Relaxed structures: Pm-3n W(110) on Fm-3m Au(110)

1 cell of W(110) on 3 of Au(110), with [001] along [1-1-2]; the film is strained by +0.0% and +0.0% in the plane and +0.2% along its normal. The learned potential PET-MAD placed the film on the substrate, for up to three pairs of terminations. DFT then relaxed up to 6 Å on each side of the interface, with the rest of the substrate held and the rest of the film rigid, and the same atoms of each slab alone.

The strained slab of Pm-3n W(110) alone (W32), relaxed in r2SCAN+rVV10:
32
Lattice="2.9074 4.1116 0 -5.8147 4.1116 0 0 0 26.88" pbc="T T F"
W -2.176 2.349 6.5
W -1.103 4.673 7.247
W -4.386 3.926 7.385
W 0.105 2.264 8.197
W 1.573 4.342 8.198
W -2.814 5.884 8.802
W -2.829 2.81 8.925
W -4.975 4.328 9.919
W -0.616 4.328 9.88
W 1.593 2.767 10.74
W -1.357 1.769 10.765
W -1.352 6.382 11.65
W -2.798 4.339 11.65
W 0.117 0.727 12.548
W 0.121 3.808 12.547
W -2.065 2.268 13.438
W -3.516 6.38 13.441
W -4.243 3.809 14.331
W -1.336 4.835 14.331
W 0.108 2.27 15.237
W 1.565 4.329 15.236
W -2.763 2.762 16.105
W -2.811 5.879 16.083
W -0.617 4.333 16.95
W -4.99 4.338 16.976
W 1.544 2.803 17.924
W -1.335 1.76 18.047
W -2.811 4.341 18.63
W -1.352 6.395 18.628
W -0.043 3.93 19.461
W 0.336 0.563 19.649
W -3.657 6.478 20.326

The interface (Au24W32), relaxed in r2SCAN+rVV10:
56
Lattice="2.9074 4.1116 0 -5.8147 4.1116 0 0 0 38.4" pbc="T T F"
Au -1.448 2.052 6.812
Au -4.355 6.164 6.812
Au -1.448 6.164 6.812
Au -5.81 4.108 8.07
Au -2.903 4.108 8.07
Au 0.004 4.108 8.07
Au -1.45 2.054 9.654
Au -4.357 6.166 9.654
Au -1.45 6.166 9.654
Au -5.813 4.112 11.069
Au -2.906 4.112 11.069
Au 0.001 4.112 11.069
Au -1.449 6.168 12.528
Au -1.468 2.063 12.561
Au -4.333 6.162 12.561
Au 0.013 0.042 13.924
Au 0.01 4.074 13.921
Au -2.898 4.108 14.052
Au -1.426 6.157 15.419
Au -1.528 2.079 15.563
Au -4.221 6.165 15.555
Au -5.607 4.12 16.687
Au -0.109 4.11 16.689
Au -2.855 4.135 17.675
W -1.296 1.474 18.469
W 1.401 2.66 18.472
W -5.055 4.099 19.292
W -0.654 4.149 19.293
W -2.824 2.551 20.208
W -2.882 5.696 20.21
W 0.054 2.068 21.112
W 1.508 4.124 21.125
W -4.305 3.601 21.97
W -1.401 4.647 21.971
W -2.127 2.076 22.896
W -3.58 6.172 22.896
W 0.055 0.525 23.783
W 0.054 3.611 23.783
W -2.852 4.124 24.676
W -1.402 6.18 24.678
W -1.396 1.554 25.567
W 1.507 2.584 25.569
W -5.033 4.125 26.461
W -0.674 4.126 26.459
W -2.848 2.578 27.356
W -2.86 5.67 27.358
W 0.054 2.067 28.238
W 1.505 4.125 28.235
W -4.339 3.636 29.108
W -1.364 4.614 29.108
W -2.088 2.044 30.097
W -3.616 6.208 30.093
W 0.002 0.56 30.881
W 0.109 3.574 30.882
W -2.845 4.129 31.569
W -1.397 6.186 31.569

The strained slab of Pm-3n W(110) alone (W32), relaxed in r2SCAN+rVV10:
32
Lattice="2.9074 4.1116 0 -5.8147 4.1116 0 0 0 25.92" pbc="T T F"
W -1.152 1.381 6.468
W 1.278 2.747 6.468
W -4.981 4.088 7.099
W -0.708 4.151 7.099
W -2.831 2.568 8.027
W -2.858 5.671 8.027
W 0.063 2.064 8.968
W 1.516 4.12 8.967
W -4.305 3.611 9.796
W -1.384 4.629 9.797
W -2.121 2.066 10.72
W -3.569 6.173 10.719
W 0.063 0.521 11.613
W 0.063 3.607 11.613
W -2.844 4.12 12.505
W -1.394 6.176 12.508
W -1.388 1.55 13.397
W 1.516 2.58 13.399
W -5.025 4.121 14.291
W -0.666 4.121 14.289
W -2.84 2.573 15.186
W -2.852 5.665 15.188
W 0.062 2.063 16.067
W 1.514 4.12 16.065
W -4.331 3.632 16.938
W -1.356 4.609 16.938
W -2.08 2.039 17.927
W -3.607 6.203 17.923
W 0.01 0.555 18.711
W 0.118 3.569 18.712
W -2.836 4.124 19.399
W -1.389 6.182 19.399
